Relaxed surfaces of PdBNBa (P4/nmm)

Miller indices refer to the conventional cell with roughly a = 4.0 Å, c = 8.0 Å. A slab's termination, or an adsorbate's site, needn't be the most stable one. Unless it was free, the lattice is the bulk crystal's, which may come from another functional.

A (001) slab (4 B, 4 Ba, 4 N and 4 Pd atoms), relaxed in r2SCAN:
16
Lattice="4.0527 0 0 0 4.0527 0 0 0 29.1413" pbc="T T F"
Ba 3.04 3.04 7.852
N 1.013 1.013 8.093
B 1.013 1.013 9.442
Pd 3.04 1.013 10.549
Pd 1.013 3.04 10.549
B 3.04 3.04 11.697
N 3.04 3.04 13.053
Ba 1.013 1.013 13.194
Ba 3.04 3.04 15.947
N 1.013 1.013 16.089
B 1.013 1.013 17.445
Pd 3.04 1.013 18.592
Pd 1.013 3.04 18.592
B 3.04 3.04 19.699
N 3.04 3.04 21.048
Ba 1.013 1.013 21.289
